Relaxed structures from a DFT study of a Si dangling bond (backed by three Si) near the interface of HfSiO4 on Si(001)

They can include metastable forms and reference structures, such as a clean host or a free molecule. Learned potentials proposed many of the starting structures, and made any amorphous part.

A reaction's end (FH3Hf19O88Si123), relaxed in HSE06:
234
Lattice="10.8885 0 0 0 10.8885 0 -1.2979 0.0441 32.6726" pbc="T T T"
O 1.201 3.943 0.099
O 3.601 6.823 0.103
O 9.255 1.433 0.166
Si 4.829 5.776 0.449
Si 0.25 5.229 0.477
Si 5.627 10.25 0.462
Si 8.111 2.502 0.642
Si 7.432 8.661 0.646
Si 10.353 0.349 0.712
Si 2.552 7.929 0.736
Si 2.28 2.891 0.767
Si 9.331 4.185 1.744
Si 6.487 1.242 1.775
Si 6.456 6.877 1.804
Si 3.849 4.156 1.915
Si 3.846 9.531 1.867
Si 9.19 9.577 1.902
Si 1.046 1.417 2.061
Si 1.107 6.733 2.074
Si 7.894 5.496 3.095
Si 5.199 2.69 3.156
Si 10.563 8.18 3.232
Si 2.475 10.89 3.239
Si 7.858 0.034 3.291
Si 10.584 2.853 3.299
Si 5.131 8.154 3.287
Si 2.513 5.435 3.393
Si 6.571 4.091 4.5
Si 3.816 1.391 4.58
Si 9.231 1.431 4.607
Si 9.198 6.822 4.571
Si 1.089 9.53 4.574
Si 6.506 9.537 4.625
Si 1.088 4.107 4.689
Si 3.83 6.832 4.703
Si 10.622 0.038 5.916
Si 5.228 5.433 5.94
Si 5.154 0.03 5.96
Si 2.453 2.715 5.981
Si 7.886 2.777 5.955
Si 10.585 5.496 5.961
Si 2.433 8.203 5.987
Si 7.872 8.174 5.965
Si 1.085 1.36 7.332
Si 6.528 1.399 7.297
Si 3.833 4.098 7.295
Si 9.249 4.12 7.33
Si 1.064 6.842 7.318
Si 6.541 6.803 7.341
Si 3.799 9.565 7.34
Si 9.262 9.558 7.276
Si 7.896 0.023 8.63
Si 2.456 5.471 8.629
Si 2.442 0.022 8.71
Si -0.274 2.744 8.674
Si 5.183 2.753 8.661
Si 7.903 5.464 8.712
Si -0.28 8.211 8.66
Si 5.165 8.182 8.679
Si 3.836 1.403 10.02
Si 9.229 1.376 10.013
Si 1.12 4.114 10.004
Si 3.785 6.821 10.028
Si 9.267 6.857 10.032
Si 6.556 9.552 10.015
Si 6.523 4.098 10.054
Si 1.076 9.532 10.05
Si -0.235 5.491 11.345
Si 5.198 0.037 11.361
Si 7.863 2.706 11.401
Si 2.506 2.784 11.369
Si 5.154 5.477 11.391
Si 2.439 8.171 11.414
Si 7.903 8.199 11.402
Si -0.304 10.902 11.364
Si 1.12 1.383 12.617
Si 9.269 4.12 12.634
Si 6.51 6.841 12.741
Si 3.849 9.562 12.701
Si 6.498 1.357 12.817
Si 3.844 4.126 12.807
Si 1.088 6.803 12.795
Si 9.246 9.565 12.782
Si -0.213 2.765 13.909
Si 2.463 0.047 13.989
Si 7.882 5.416 14.004
Si -0.293 8.178 14.127
Si 5.193 8.257 14.122
Si 5.164 2.743 14.209
Si 2.483 5.477 14.18
Si 7.858 10.874 14.182
Si 9.329 1.452 15.263
Si 1.072 4.042 15.401
Si 9.121 6.835 15.392
Si 1.174 9.558 15.371
Si 3.683 1.389 15.494
Si 6.641 4.063 15.513
Si 3.867 6.883 15.517
Si 6.538 9.518 15.665
Si -0.12 0.185 16.556
Si -0.483 5.311 16.556
Si 5.698 5.904 16.598
Si 8.38 2.968 16.77
Si 7.375 7.582 16.84
Si 2.752 8.531 16.814
Si 4.903 10.798 16.821
Si 2.013 2.44 16.871
O 9.373 4.21 17.204
O 0.907 1.26 17.309
O 3.859 9.642 17.506
H 9.996 10.332 17.582
O 0.315 6.19 17.657
O 5.341 0.822 18.115
O 8.217 2.062 18.084
F 5.341 5.486 18.099
O 2.085 8.204 18.27
O 2.343 2.961 18.364
O 7.641 7.538 18.457
Hf 0.573 7.176 19.296
O 3.137 0.643 19.622
Si 4.765 1.003 19.611
O -0.338 0.45 19.826
O 9.899 8.561 19.762
Hf 3.186 9.416 19.907
Hf 8.817 1.729 19.952
Hf 1.504 2.097 19.99
O 9.796 5.887 19.993
O -0.132 3.259 20.144
O 4.121 7.732 20.13
O 5.06 2.446 20.245
O 7.483 0.399 20.3
O 4.281 5.046 20.332
O 1.911 6.267 20.337
Hf 8.219 7.285 20.342
O 1.252 9.221 20.316
O 8.316 3.642 20.448
Si -0.247 9.843 20.496
O 5.181 10.539 20.473
Si 9.705 4.394 20.713
Si 3.473 6.374 20.773
Si 4.215 3.608 21.04
O 2.678 3.151 21.114
O 7.57 8.984 21.251
Si 6.606 10.364 21.437
O 7.039 6.228 21.655
O 1.365 0.941 21.89
O 9.317 1.651 22.103
O 3.149 9.768 22.062
O -0.636 9.9 22.056
O 9.954 4.741 22.284
O 9.273 7.361 22.327
O 3.563 6.594 22.351
O 4.888 3.86 22.527
O 5.725 9.248 22.607
Si 2.64 0.298 22.725
O 6.906 0.563 22.653
O 3.8 1.355 22.95
Si 8.008 1.665 23.12
Si 9.648 6.043 23.206
Hf 7.333 8.002 23.181
Hf -0.205 0.385 23.311
Hf 6.546 5.033 23.325
Hf 4.118 8.202 23.341
O 7.338 3.109 23.366
O 5.726 6.962 23.885
O 8.241 5.902 24.042
O 2.069 8.002 24.05
O 1.819 10.898 24.104
Hf 4.545 2.683 24.225
O 0.028 6.201 24.167
O 8.892 0.99 24.349
O 7.845 9.122 24.657
Si 1.317 6.824 24.891
O 5.657 1.308 25.03
O -0.257 10.026 24.959
O 5.616 4.38 25.172
O 2.407 5.668 25.233
O 3.953 9.215 25.185
O 2.987 3.125 25.35
Hf 1.717 9.434 25.732
Hf 8.839 10.314 25.799
Si 2.506 4.397 26.227
O 0.928 7.683 26.205
Si 5.894 1.098 26.59
Si 4.503 9.276 26.711
O 7.427 0.674 26.926
O 9.809 1.173 26.969
O 1.056 4.274 26.958
O 5.622 8.169 27.083
O 5.042 10.736 27.095
Hf 5.699 4.425 27.218
O 1.182 10.641 27.216
O 5.616 2.498 27.309
O 8.96 9.179 27.419
O 3.577 4.618 27.456
O 3.136 9.113 27.541
O 7.614 4.717 27.745
Si 0.188 0.776 27.832
O 1.109 2.012 28.415
Si 5.776 7.653 28.636
Hf 8.392 1.095 28.685
O 5.173 6.143 28.655
Hf 0.581 4.091 28.798
O 9.551 3.205 28.893
Si 8.456 8.895 28.916
Si 8.631 4.594 28.994
O 7.36 7.691 29.007
O 3.515 0.843 29.083
O -0.938 5.601 29.078
O -0.605 0.3 29.196
O 7.832 10.269 29.482
Si 2.288 1.691 29.593
O 5.241 3.811 29.564
O 4.88 8.56 29.603
Hf 3.667 5.039 29.715
O 1.601 5.71 29.661
Hf 3.332 9.78 29.69
O 7.162 2.077 29.79
O -1.104 8.504 29.833
O 2.39 3.304 29.899
O 1.597 8.782 29.941
O 7.711 4.549 30.336
Si 6.54 3.397 30.44
Hf 0.158 7.012 30.413
O 1.558 0.667 30.623
Hf 0.175 10.097 30.753
O 3.962 5.385 31.604
O 3.844 10.263 31.587
O -0.954 6.096 31.745
O 6.121 3.187 31.976
H 6.564 8.304 31.953
O 0.405 8.417 32.07
O -1.043 10.78 32.078
H 1.675 2.237 32.339
